Relaxed structures from a DFT study of these cases:
- tetrakis(dimethylamido)molybdenum adsorbed on a full inhibitor layer of acetylacetone (enol) (bound by Hacac + OH* → C5H7O2* + H2O; 3.6 per nm²) on amorphous Al2O3 with 7.2 OH per nm²
- the reaction [C5H7O2]* + Mo(NMe2)4 → NMe2* + [C5H7O2]Mo(NMe2)3* (Mo(NMe2)4 = tetrakis(dimethylamido)molybdenum) at a full inhibitor layer of acetylacetone (enol) (bound by Hacac + OH* → C5H7O2* + H2O; 3.6 per nm²) on amorphous Al2O3 with 7.2 OH per nm²
- the reaction O-H* + Mo(NMe2)4 → O-Mo(NMe2)3* + HNMe2 (Mo(NMe2)4 = tetrakis(dimethylamido)molybdenum) at a full inhibitor layer of acetylacetone (enol) (bound by Hacac + OH* → C5H7O2* + H2O; 3.6 per nm²) on amorphous Al2O3 with 7.2 OH per nm²
- tetrakis(dimethylamido)molybdenum adsorbed on a full inhibitor layer of acetylacetone (enol) (bound by Hacac + OH* → C5H7O2* + H2O; 3.6 per nm²), less one molecule per cell, on amorphous Al2O3 with 7.2 OH per nm²
- the reaction O-H* + Mo(NMe2)4 → O-Mo(NMe2)3* + HNMe2 (Mo(NMe2)4 = tetrakis(dimethylamido)molybdenum) at a full inhibitor layer of acetylacetone (enol) (bound by Hacac + OH* → C5H7O2* + H2O; 3.6 per nm²), less one molecule per cell, on amorphous Al2O3 with 7.2 OH per nm²
- the reaction [C5H7O2]* + Mo(NMe2)4 → NMe2* + [C5H7O2]Mo(NMe2)3* (Mo(NMe2)4 = tetrakis(dimethylamido)molybdenum) at a full inhibitor layer of acetylacetone (enol) (bound by Hacac + OH* → C5H7O2* + H2O; 3.6 per nm²), less one molecule per cell, on amorphous Al2O3 with 7.2 OH per nm²

They can include metastable forms and reference structures, such as a clean host or a free molecule. Learned potentials proposed many of the starting structures, and made any amorphous part.

A slab (Al36C23H56MoN4O64), relaxed in r2SCAN+rVV10 with the first 52 atoms held:
184
Lattice="10.3634 0 0 -0.0736 10.699 0 0 0 32.5" pbc="T T F"
H 0.559 4.656 6
H 9.607 0.713 6.199
H 5.632 10.403 6.731
O 0.467 5.129 6.829
O 9.748 10.666 6.761
H 9.216 6.821 7.071
O 5.081 10.394 7.52
H 5.85 3.325 7.611
H 1.074 0.032 7.696
O 8.667 6.339 7.703
O 9.895 2.857 7.856
O 7.309 9.059 7.923
O 7.394 1.112 8.008
O 5.21 2.731 8.013
O 2.407 3.369 8.13
Al 9.449 4.684 8.081
Al 1.776 5.05 8.104
O 2.843 6.349 8.106
Al 8.641 10.293 8.097
O 1.708 0.529 8.281
Al 1.059 2.227 8.485
Al 5.694 1.061 8.626
O 7.882 4.029 8.639
O 9.609 8.793 8.656
Al 8.473 2.212 8.85
Al 5.698 9.097 8.78
Al 8.071 7.672 8.858
O 3.776 9.044 9.201
Al 3.864 3.176 9.336
O 0.419 4.942 9.326
O 9.387 0.712 9.424
Al 3.141 7.388 9.432
O 4.031 1.361 9.509
O 6.329 7.542 9.528
Al 2.936 10.63 9.5
O 5.972 10.427 9.972
Al 6.879 4.149 10.114
O 0.801 2.328 10.245
O 5.134 4.168 10.174
Al 10.305 8.272 10.16
O 1.593 7.613 10.329
O 9.011 7.104 10.36
O 7.605 2.534 10.503
O 2.728 4.054 10.619
Al 0.226 0.58 10.739
O 4.096 6.629 10.674
Al 0.954 4.024 10.781
O 1.936 10.629 10.955
O 7.274 5.504 11.122
Al 5.875 6.843 11.183
O 9.971 9.604 11.252
Al 4.009 4.947 11.604
Al 5.901 10.111 11.639
Al 8.882 5.953 11.721
O 10.024 4.575 11.914
Al 8.022 1.831 12.086
Al 2.001 7.26 12.068
O 9.71 1.266 12.221
O 6.428 8.443 12.198
O 4.389 10.482 12.494
O 6.833 0.619 12.562
O 2.5 5.647 12.553
O 5.234 5.987 12.621
O 0.268 7.405 12.614
O 4.552 3.541 12.736
Al 2.545 10.396 12.686
Al 10.095 9.107 12.893
O 2.717 8.537 13.064
O 7.724 3.164 13.189
O 2.349 1.371 13.376
O 8.616 5.93 13.587
O 0.835 10.227 13.58
Al 0.313 1.197 13.76
Al 3.522 2.569 13.813
Al 6.055 3.29 13.757
Al 9.589 4.326 13.774
Al 7.126 8.446 13.884
Al 5.384 0.212 14.002
O 0.35 2.956 14.038
O 8.88 8.528 14.017
Al 2.31 5.312 14.281
Al 5.179 6.108 14.325
Al 10.015 6.993 14.385
O 5.079 1.878 14.474
H 1.197 3.238 14.496
O 0.595 5.491 14.483
O 6.693 9.964 14.699
O 2.72 3.735 14.813
O 6.05 4.655 14.874
O 3.524 6.55 14.868
O 6.54 7.114 14.859
Al 2.892 8.305 14.922
O 3.988 9.893 14.934
O 9.337 1.011 15.053
O 1.006 8.077 15.141
O 8.748 4.153 15.435
Al 7.576 5.57 15.364
H 0.622 8.837 15.599
Al 7.922 0.075 15.798
H 4.132 9.903 15.895
O 7.347 1.8 16.018
Al 9.052 2.552 16.076
O 9.146 6.628 16.083
H 2.196 0.429 16.603
H 6.647 2.008 16.64
O 0.504 2.435 16.585
O 3.104 8.444 16.74
H 1.025 5.058 16.84
O 9.079 9.812 16.802
H 1.375 6.787 16.892
H 3.036 1.921 16.979
H 3.588 7.672 17.043
O 6.872 5.674 17.13
C 9.683 6.181 17.201
O 6.551 10.412 17.217
C 0.783 5.999 17.35
C 2.325 1.192 17.379
C 0.995 1.837 17.594
H 2.961 4.156 17.753
H 0.717 8.703 17.806
O 8.687 2.679 17.949
H 4.68 4.503 17.95
C 9.041 9.346 17.999
H 3.482 5.794 18.137
C 7.512 5.694 18.22
H 2.723 0.709 18.27
C 3.681 4.741 18.339
C 8.9 5.835 18.282
C 6.666 9.796 18.318
H 1.032 5.896 18.406
H 4.618 9.292 18.521
C -0.01 8.941 18.582
C 0.308 1.749 18.813
C 7.882 9.266 18.767
C 9.359 2.213 18.928
H 2.384 7.823 19.026
C 5.423 9.692 19.145
H 0.385 9.802 19.131
H 9.403 5.635 19.219
H 10.26 8.11 19.28
H 6.299 4.521 19.521
C 6.736 5.52 19.485
H 5.901 6.223 19.505
H 5.113 10.695 19.455
H 4.867 2.799 19.622
H 0.792 1.306 19.671
H 3.144 2.39 19.652
H 7.934 8.798 19.741
N 3.555 4.461 19.757
H 5.568 9.074 20.029
H 7.704 1.612 20.112
C 3.895 3.079 20.058
H 3.677 7.202 20.06
C 2.678 7.734 20.074
C 8.637 2.165 20.241
H 7.36 5.671 20.364
H 8.371 3.182 20.539
H 2.924 8.727 20.47
H 0.818 3.693 20.837
N 1.725 7.026 20.905
H 9.229 1.703 21.028
H 3.948 2.919 21.138
Mo 2.998 5.562 21.266
H 0.511 8.62 21.576
H 5.003 7.855 21.744
C 0.786 3.718 21.928
C 1.154 7.827 21.98
H 6.419 6.842 22.107
H 10.176 4.128 22.24
H 0.832 2.68 22.295
N 1.889 4.504 22.447
C 5.395 7.099 22.424
N 4.514 5.949 22.467
H 0.541 7.185 22.614
H 1.92 8.307 22.611
H 6.077 4.648 23.054
H 4.439 4.061 23.397
C 5.067 4.952 23.371
H 5.478 7.562 23.419
C 1.848 4.561 23.899
H 2.023 3.569 24.343
H 0.863 4.898 24.252
H 2.601 5.25 24.276
H 5.158 5.337 24.399

A slab (Al36C23H56MoN4O64), relaxed in r2SCAN+rVV10 with the first 52 atoms held:
184
Lattice="10.3634 0 0 -0.0736 10.699 0 0 0 32.5" pbc="T T F"
H 0.559 4.656 6
H 9.607 0.713 6.199
H 5.632 10.403 6.731
O 0.467 5.129 6.829
O 9.748 10.666 6.761
H 9.216 6.821 7.071
O 5.081 10.394 7.52
H 5.85 3.325 7.611
H 1.074 0.032 7.696
O 8.667 6.339 7.703
O 9.895 2.857 7.856
O 7.309 9.059 7.923
O 7.394 1.112 8.008
O 5.21 2.731 8.013
O 2.407 3.369 8.13
Al 9.449 4.684 8.081
Al 1.776 5.05 8.104
O 2.843 6.349 8.106
Al 8.641 10.293 8.097
O 1.708 0.529 8.281
Al 1.059 2.227 8.485
Al 5.694 1.061 8.626
O 7.882 4.029 8.639
O 9.609 8.793 8.656
Al 8.473 2.212 8.85
Al 5.698 9.097 8.78
Al 8.071 7.672 8.858
O 3.776 9.044 9.201
Al 3.864 3.176 9.336
O 0.419 4.942 9.326
O 9.387 0.712 9.424
Al 3.141 7.388 9.432
O 4.031 1.361 9.509
O 6.329 7.542 9.528
Al 2.936 10.63 9.5
O 5.972 10.427 9.972
Al 6.879 4.149 10.114
O 0.801 2.328 10.245
O 5.134 4.168 10.174
Al 10.305 8.272 10.16
O 1.593 7.613 10.329
O 9.011 7.104 10.36
O 7.605 2.534 10.503
O 2.728 4.054 10.619
Al 0.226 0.58 10.739
O 4.096 6.629 10.674
Al 0.954 4.024 10.781
O 1.936 10.629 10.955
O 7.274 5.504 11.122
Al 5.875 6.843 11.183
O 9.971 9.604 11.252
Al 4.009 4.947 11.604
Al 5.901 10.114 11.639
Al 8.884 5.95 11.719
O 10.026 4.572 11.918
Al 8.027 1.83 12.085
Al 2.005 7.262 12.069
O 9.716 1.269 12.225
O 6.427 8.445 12.193
O 4.392 10.486 12.499
O 6.838 0.618 12.563
O 2.499 5.648 12.556
O 5.229 5.989 12.621
O 0.269 7.402 12.612
O 4.552 3.537 12.729
Al 2.548 10.396 12.685
Al 10.099 9.106 12.893
O 2.721 8.539 13.066
O 7.727 3.165 13.188
O 2.345 1.374 13.374
O 8.615 5.927 13.584
O 0.841 10.225 13.577
Al 6.055 3.287 13.75
Al 0.33 1.198 13.761
Al 3.522 2.57 13.809
Al 9.588 4.322 13.778
Al 7.125 8.446 13.876
Al 5.393 0.212 14.008
O 8.88 8.528 14.011
O 0.35 2.955 14.058
Al 2.306 5.316 14.284
Al 5.168 6.112 14.326
Al 10.012 6.991 14.379
O 5.078 1.879 14.471
H 1.201 3.243 14.506
O 0.59 5.489 14.491
O 6.706 9.961 14.701
O 2.721 3.738 14.809
O 6.536 7.114 14.844
O 6.043 4.655 14.86
O 3.515 6.557 14.878
Al 2.892 8.315 14.931
O 4.004 9.89 14.939
O 9.365 1.007 15.065
O 1.001 8.069 15.135
Al 7.567 5.571 15.341
O 8.737 4.153 15.436
H 0.624 8.819 15.617
Al 7.959 0.054 15.79
H 4.15 9.896 15.9
O 7.349 1.777 15.982
Al 9.04 2.55 16.076
O 9.125 6.633 16.072
H 6.643 1.981 16.598
O 0.479 2.471 16.638
O 3.073 8.513 16.741
O 9.154 9.788 16.783
H 1.002 5.066 16.905
H 1.327 6.801 16.878
H 2.337 0.504 17.032
H 2.971 2.15 16.962
O 6.832 5.692 17.097
C 9.644 6.202 17.2
H 3.317 7.691 17.169
O 6.635 10.394 17.23
C 0.745 6.026 17.367
C 2.379 1.46 17.57
C 0.983 1.977 17.694
H 0.847 8.743 17.823
O 8.617 2.663 17.943
C 9.15 9.381 18.001
C 7.453 5.741 18.194
C 8.843 5.875 18.275
H 0.986 5.978 18.428
C 6.784 9.841 18.36
H 2.852 1.283 18.535
H 4.175 4.21 18.497
C 0.113 9.01 18.583
H 4.751 9.329 18.656
H 2.467 3.914 18.845
C 8.012 9.338 18.802
C 0.259 1.876 18.893
H 3.123 5.56 18.944
C 9.276 2.24 18.95
C 3.34 4.51 19.145
H 0.5 9.896 19.099
H 9.325 5.674 19.22
C 5.567 9.783 19.226
H 0.019 8.21 19.319
C 6.646 5.618 19.446
H 5.85 6.365 19.43
H 5.323 0.103 19.469
H 6.156 4.644 19.48
H 0.746 1.494 19.781
H 8.091 8.927 19.799
H 2.604 8.523 19.941
H 7.691 1.389 20.067
H 5.741 9.233 20.148
C 8.492 2.117 20.224
H 5.083 2.795 20.223
H 3.974 7.433 20.191
H 7.257 5.753 20.338
H 8.019 3.074 20.455
N 3.67 4.334 20.549
H 3.451 2.214 20.579
C 3.215 8.024 20.707
C 4.182 3 20.822
H 10.236 4.063 20.817
H 9.104 1.8 21.067
H 0.108 5.79 21.148
H 3.724 8.81 21.285
C 0.006 4.808 21.613
N 2.417 7.166 21.557
H 0.773 8.491 21.682
H 4.45 2.903 21.878
Mo 2.887 5.34 22.015
H 9.453 4.81 22.225
H 5.806 5.423 22.235
C 1.464 7.942 22.339
N 1.176 4.528 22.432
H 0.838 2.431 22.514
H 0.875 7.284 22.98
H 1.966 8.687 22.974
C 1.021 3.291 23.177
C 5.563 5.53 23.294
N 4.137 5.328 23.5
H 5.895 6.525 23.628
H 1.923 3.091 23.758
H 0.172 3.353 23.872
H 6.15 4.786 23.853
C 3.763 5.497 24.892
H 2.686 5.362 25.009
H 4.032 6.493 25.274
H 4.27 4.757 25.528

A slab (Al36C23H56MoN4O64), relaxed in r2SCAN+rVV10 with the first 52 atoms held:
184
Lattice="10.3634 0 0 -0.0736 10.699 0 0 0 32.5" pbc="T T F"
H 0.559 4.656 6
H 9.607 0.713 6.199
H 5.632 10.403 6.731
O 0.467 5.129 6.829
O 9.748 10.666 6.761
H 9.216 6.821 7.071
O 5.081 10.394 7.52
H 5.85 3.325 7.611
H 1.074 0.032 7.696
O 8.667 6.339 7.703
O 9.895 2.857 7.856
O 7.309 9.059 7.923
O 7.394 1.112 8.008
O 5.21 2.731 8.013
O 2.407 3.369 8.13
Al 9.449 4.684 8.081
Al 1.776 5.05 8.104
O 2.843 6.349 8.106
Al 8.641 10.293 8.097
O 1.708 0.529 8.281
Al 1.059 2.227 8.485
Al 5.694 1.061 8.626
O 7.882 4.029 8.639
O 9.609 8.793 8.656
Al 8.473 2.212 8.85
Al 5.698 9.097 8.78
Al 8.071 7.672 8.858
O 3.776 9.044 9.201
Al 3.864 3.176 9.336
O 0.419 4.942 9.326
O 9.387 0.712 9.424
Al 3.141 7.388 9.432
O 4.031 1.361 9.509
O 6.329 7.542 9.528
Al 2.936 10.63 9.5
O 5.972 10.427 9.972
Al 6.879 4.149 10.114
O 0.801 2.328 10.245
O 5.134 4.168 10.174
Al 10.305 8.272 10.16
O 1.593 7.613 10.329
O 9.011 7.104 10.36
O 7.605 2.534 10.503
O 2.728 4.054 10.619
Al 0.226 0.58 10.739
O 4.096 6.629 10.674
Al 0.954 4.024 10.781
O 1.936 10.629 10.955
O 7.274 5.504 11.122
Al 5.875 6.843 11.183
O 9.971 9.604 11.252
Al 4.009 4.947 11.604
Al 5.897 10.115 11.638
Al 8.884 5.949 11.717
O 10.023 4.569 11.913
Al 8.022 1.831 12.087
Al 2.008 7.264 12.068
O 9.709 1.266 12.222
O 6.425 8.447 12.193
O 4.389 10.489 12.498
O 6.831 0.621 12.56
O 2.502 5.649 12.554
O 5.232 5.987 12.622
O 0.272 7.402 12.609
O 4.554 3.541 12.736
Al 2.546 10.401 12.686
Al 10.101 9.106 12.893
O 2.72 8.543 13.065
O 7.725 3.164 13.195
O 2.353 1.372 13.379
O 8.615 5.922 13.581
O 0.836 10.229 13.581
Al 0.305 1.193 13.768
Al 3.526 2.569 13.814
Al 6.054 3.299 13.758
Al 9.582 4.315 13.774
Al 7.129 8.455 13.874
Al 5.395 0.217 14.003
O 0.347 2.95 14.043
O 8.882 8.525 14.008
Al 2.309 5.313 14.281
Al 5.173 6.118 14.327
Al 10.017 6.986 14.369
O 5.09 1.884 14.48
H 1.195 3.236 14.494
O 0.591 5.48 14.478
O 6.71 9.972 14.697
O 2.723 3.736 14.813
O 6.542 7.121 14.838
O 6.048 4.663 14.879
O 3.517 6.556 14.875
Al 2.898 8.316 14.928
O 4.017 9.884 14.94
O 9.32 1.011 15.052
O 1.007 8.061 15.128
Al 7.578 5.579 15.345
O 8.737 4.147 15.44
H 0.636 8.799 15.63
Al 7.934 0.054 15.818
H 4.18 9.891 15.897
O 7.36 1.765 16.103
Al 9.048 2.548 16.094
O 9.142 6.632 16.053
O 0.502 2.396 16.581
H 2.951 1.87 16.746
H 6.672 1.975 16.737
O 3.072 8.515 16.735
H 1.357 6.741 16.824
O 9.113 9.827 16.837
H 0.982 5.018 16.865
H 2.255 0.285 17.098
O 6.853 5.784 17.107
C 9.666 6.211 17.185
H 3.214 7.678 17.181
O 6.55 10.317 17.219
C 0.763 5.986 17.329
C 2.375 1.306 17.482
C 1.023 1.915 17.635
H 3.164 4.046 17.714
H 4.619 5.019 17.903
H 0.742 8.668 17.888
O 8.712 2.755 17.969
C 9.09 9.413 18.055
H 4.878 2.133 18.15
C 7.468 5.925 18.199
C 8.867 5.962 18.276
C 6.69 9.762 18.348
H 2.908 1.245 18.429
H 1.023 5.935 18.384
C 3.785 4.565 18.455
H 4.686 9.099 18.54
H 6.15 3.274 18.599
C 0.052 9.046 18.642
C 7.938 9.341 18.832
C 0.354 1.911 18.867
H 3.187 5.359 18.909
C 9.401 2.358 18.967
C 5.268 2.739 18.979
H 0.5 9.963 19.04
H 9.34 5.801 19.235
C 5.444 9.589 19.16
H 5.841 6.743 19.277
C 6.664 6.048 19.449
H 5.041 10.573 19.411
N 4.246 3.646 19.491
H -0.049 8.333 19.459
H 6.211 5.095 19.731
H 0.865 1.558 19.752
H 5.597 2.061 19.771
H 8.008 8.926 19.827
H 1.215 4.25 20.065
H 5.614 9.03 20.079
H 7.904 1.611 20.269
C 8.697 2.364 20.29
H 7.279 6.401 20.274
H 8.218 3.333 20.445
H 3.073 1.094 20.512
H 0.737 5.783 20.831
C 1.047 4.742 21.023
H 9.369 2.145 21.118
Mo 3.914 3.817 21.4
H 0.203 4.246 21.525
C 3.216 0.91 21.578
H 3.736 10.689 21.685
N 2.25 4.717 21.829
H 2.232 0.716 22.033
H 4.221 6.729 22.01
H 5.988 6.895 21.993
N 3.896 2.038 22.19
H 7.374 4.896 22.229
N 5.247 4.919 22.296
C 5.146 6.362 22.457
H 6.593 3.347 22.614
C 6.53 4.427 22.761
H 1.691 6.321 23.088
C 2 5.267 23.153
H 5.144 6.635 23.523
C 4.134 1.8 23.604
H 4.795 0.934 23.749
H 1.198 4.724 23.673
H 6.672 4.635 23.832
H 2.903 5.217 23.764
H 3.2 1.591 24.148
H 4.607 2.671 24.059

A slab (Al36C15H32O64), relaxed in r2SCAN+rVV10 with the first 52 atoms held:
147
Lattice="10.3634 0 0 -0.0736 10.699 0 0 0 30" pbc="T T F"
H 0.559 4.656 6
H 9.607 0.713 6.199
H 5.632 10.403 6.731
O 0.467 5.129 6.829
O 9.748 10.666 6.761
H 9.216 6.821 7.071
O 5.081 10.394 7.52
H 5.85 3.325 7.611
H 1.074 0.032 7.696
O 8.667 6.339 7.703
O 9.895 2.857 7.856
O 7.309 9.059 7.923
O 7.394 1.112 8.008
O 5.21 2.731 8.013
O 2.407 3.369 8.13
Al 9.449 4.684 8.081
Al 1.776 5.05 8.104
O 2.843 6.349 8.106
Al 8.641 10.293 8.097
O 1.708 0.529 8.281
Al 1.059 2.227 8.485
Al 5.694 1.061 8.626
O 7.882 4.029 8.639
O 9.609 8.793 8.656
Al 8.473 2.212 8.85
Al 5.698 9.097 8.78
Al 8.071 7.672 8.858
O 3.776 9.044 9.201
Al 3.864 3.176 9.336
O 0.419 4.942 9.326
O 9.387 0.712 9.424
Al 3.141 7.388 9.432
O 4.031 1.361 9.509
O 6.329 7.542 9.528
Al 2.936 10.63 9.5
O 5.972 10.427 9.972
Al 6.879 4.149 10.114
O 0.801 2.328 10.245
O 5.134 4.168 10.174
Al 10.305 8.272 10.16
O 1.593 7.613 10.329
O 9.011 7.104 10.36
O 7.605 2.534 10.503
O 2.728 4.054 10.619
Al 0.226 0.58 10.739
O 4.096 6.629 10.674
Al 0.954 4.024 10.781
O 1.936 10.629 10.955
O 7.274 5.504 11.122
Al 5.875 6.843 11.183
O 9.971 9.604 11.252
Al 4.009 4.947 11.604
Al 5.9 10.113 11.638
Al 8.884 5.951 11.721
O 10.026 4.573 11.918
Al 8.026 1.829 12.084
Al 2.005 7.264 12.07
O 9.713 1.265 12.224
O 6.43 8.446 12.193
O 4.392 10.484 12.498
O 6.834 0.621 12.557
O 2.497 5.649 12.554
O 5.228 5.989 12.619
O 0.269 7.4 12.615
O 4.554 3.534 12.723
Al 2.547 10.397 12.686
Al 10.099 9.104 12.894
O 2.718 8.541 13.068
O 7.73 3.163 13.188
O 2.355 1.368 13.379
O 8.618 5.921 13.592
O 0.836 10.226 13.58
Al 6.056 3.292 13.739
Al 0.315 1.194 13.768
Al 3.53 2.567 13.807
Al 9.589 4.314 13.78
Al 7.129 8.452 13.876
Al 5.397 0.214 14.004
O 0.36 2.953 14.038
O 8.883 8.524 14.017
Al 2.308 5.317 14.282
Al 5.171 6.116 14.323
Al 10.016 6.989 14.388
O 5.092 1.882 14.47
H 1.207 3.238 14.491
O 0.592 5.485 14.499
O 6.717 9.972 14.693
O 2.731 3.74 14.803
O 6.049 4.658 14.848
O 6.539 7.117 14.837
O 3.517 6.557 14.874
Al 2.897 8.316 14.932
O 4.019 9.885 14.94
O 9.345 1.02 15.066
O 1.004 8.065 15.142
Al 7.573 5.567 15.327
O 8.739 4.142 15.439
H 0.637 8.821 15.622
Al 7.947 0.052 15.813
H 4.182 9.885 15.898
O 7.36 1.76 16.081
Al 9.049 2.547 16.106
O 9.12 6.632 16.087
O 0.503 2.477 16.614
H 6.663 1.966 16.706
O 3.084 8.508 16.738
O 9.137 9.837 16.828
H 3.022 2.576 16.949
H 0.977 5.113 16.893
H 1.291 6.844 16.934
O 6.824 5.69 17.069
H 2.63 0.877 17.171
C 9.616 6.224 17.233
H 3.256 7.668 17.168
O 6.576 10.303 17.214
C 0.718 6.049 17.403
C 2.533 1.871 17.624
C 1.081 2.21 17.712
H 0.814 8.792 17.906
O 8.674 2.718 17.977
C 9.127 9.443 18.053
C 7.409 5.754 18.182
C 8.796 5.915 18.301
C 6.723 9.745 18.341
H 0.971 5.957 18.459
H 4.706 9.121 18.524
H 3.015 1.859 18.6
C 0.103 9.153 18.649
C 7.975 9.34 18.826
C 0.401 2.209 18.938
C 9.4 2.486 19.001
H 0.502 10.102 19.023
C 5.48 9.567 19.156
H 9.261 5.735 19.261
H 5.726 6.33 19.327
H 6.083 4.612 19.377
C 6.54 5.604 19.392
H 0.036 8.459 19.486
H 5.106 10.55 19.455
H 0.946 2.001 19.848
H 8.052 8.928 19.822
H 5.647 8.966 20.049
H 7.872 1.792 20.298
C 8.689 2.517 20.32
H 7.085 5.748 20.324
H 8.24 3.502 20.464
H 9.35 2.292 21.155

A slab (Al36C15H32O64), relaxed in r2SCAN+rVV10 with the first 52 atoms held:
147
Lattice="10.3634 0 0 -0.0736 10.699 0 0 0 30" pbc="T T F"
H 0.559 4.656 6
H 9.607 0.713 6.199
H 5.632 10.403 6.731
O 0.467 5.129 6.829
O 9.748 10.666 6.761
H 9.216 6.821 7.071
O 5.081 10.394 7.52
H 5.85 3.325 7.611
H 1.074 0.032 7.696
O 8.667 6.339 7.703
O 9.895 2.857 7.856
O 7.309 9.059 7.923
O 7.394 1.112 8.008
O 5.21 2.731 8.013
O 2.407 3.369 8.13
Al 9.449 4.684 8.081
Al 1.776 5.05 8.104
O 2.843 6.349 8.106
Al 8.641 10.293 8.097
O 1.708 0.529 8.281
Al 1.059 2.227 8.485
Al 5.694 1.061 8.626
O 7.882 4.029 8.639
O 9.609 8.793 8.656
Al 8.473 2.212 8.85
Al 5.698 9.097 8.78
Al 8.071 7.672 8.858
O 3.776 9.044 9.201
Al 3.864 3.176 9.336
O 0.419 4.942 9.326
O 9.387 0.712 9.424
Al 3.141 7.388 9.432
O 4.031 1.361 9.509
O 6.329 7.542 9.528
Al 2.936 10.63 9.5
O 5.972 10.427 9.972
Al 6.879 4.149 10.114
O 0.801 2.328 10.245
O 5.134 4.168 10.174
Al 10.305 8.272 10.16
O 1.593 7.613 10.329
O 9.011 7.104 10.36
O 7.605 2.534 10.503
O 2.728 4.054 10.619
Al 0.226 0.58 10.739
O 4.096 6.629 10.674
Al 0.954 4.024 10.781
O 1.936 10.629 10.955
O 7.274 5.504 11.122
Al 5.875 6.843 11.183
O 9.971 9.604 11.252
Al 4.009 4.947 11.604
Al 5.901 10.113 11.639
Al 8.884 5.952 11.721
O 10.025 4.574 11.917
Al 8.027 1.829 12.083
Al 2.004 7.264 12.069
O 9.713 1.263 12.225
O 6.43 8.445 12.194
O 4.392 10.482 12.498
O 6.835 0.622 12.558
O 2.496 5.649 12.552
O 5.229 5.988 12.619
O 0.267 7.399 12.615
O 4.557 3.533 12.722
Al 2.547 10.395 12.686
Al 10.098 9.104 12.894
O 2.718 8.54 13.068
O 7.734 3.164 13.189
O 2.354 1.367 13.379
O 8.616 5.922 13.593
O 0.837 10.225 13.578
Al 6.058 3.288 13.743
Al 0.321 1.194 13.766
Al 3.529 2.567 13.803
Al 9.585 4.313 13.779
Al 7.128 8.449 13.878
Al 5.393 0.212 14.005
O 0.36 2.954 14.032
O 8.883 8.524 14.017
Al 2.307 5.319 14.278
Al 5.171 6.113 14.324
Al 10.014 6.99 14.387
O 5.087 1.88 14.47
H 1.204 3.24 14.488
O 0.591 5.486 14.499
O 6.715 9.971 14.694
O 2.732 3.742 14.797
O 6.538 7.116 14.84
O 6.047 4.655 14.852
O 3.517 6.555 14.872
Al 2.896 8.313 14.932
O 4.014 9.883 14.941
O 9.363 1.018 15.078
O 1.003 8.067 15.14
Al 7.573 5.566 15.331
O 8.742 4.144 15.443
H 0.637 8.822 15.62
Al 7.943 0.064 15.806
H 4.172 9.886 15.9
O 7.357 1.778 16.04
Al 9.057 2.547 16.104
O 9.121 6.634 16.089
O 0.515 2.528 16.611
H 6.652 1.984 16.656
O 3.083 8.495 16.74
O 9.107 9.831 16.832
H 3.028 2.815 16.948
H 1.001 5.154 16.866
H 1.288 6.885 16.962
O 6.825 5.69 17.077
H 2.74 1.099 17.18
C 9.621 6.225 17.232
H 3.307 7.659 17.152
O 6.556 10.35 17.21
C 0.725 6.068 17.404
C 2.583 2.086 17.63
C 1.112 2.33 17.712
H 0.771 8.788 17.934
O 8.675 2.648 17.973
C 9.089 9.458 18.062
C 7.415 5.755 18.187
C 8.804 5.905 18.301
C 6.69 9.803 18.342
H 0.973 5.948 18.458
H 4.666 9.197 18.538
H 3.062 2.107 18.608
C 0.061 9.168 18.669
C 7.933 9.378 18.833
C 0.434 2.318 18.941
C 9.417 2.484 18.999
H 0.467 10.122 19.025
C 5.441 9.659 19.158
H 5.95 4.736 19.348
H 9.271 5.722 19.259
C 6.549 5.647 19.405
H 5.854 6.49 19.398
H 5.073 10.654 19.423
H -0.013 8.491 19.518
H 8.002 8.98 19.836
H 0.99 2.163 19.855
H 5.601 9.085 20.07
H 8.075 1.549 20.343
C 8.699 2.447 20.315
H 7.123 5.665 20.331
H 8.03 3.306 20.388
H 9.381 2.432 21.162
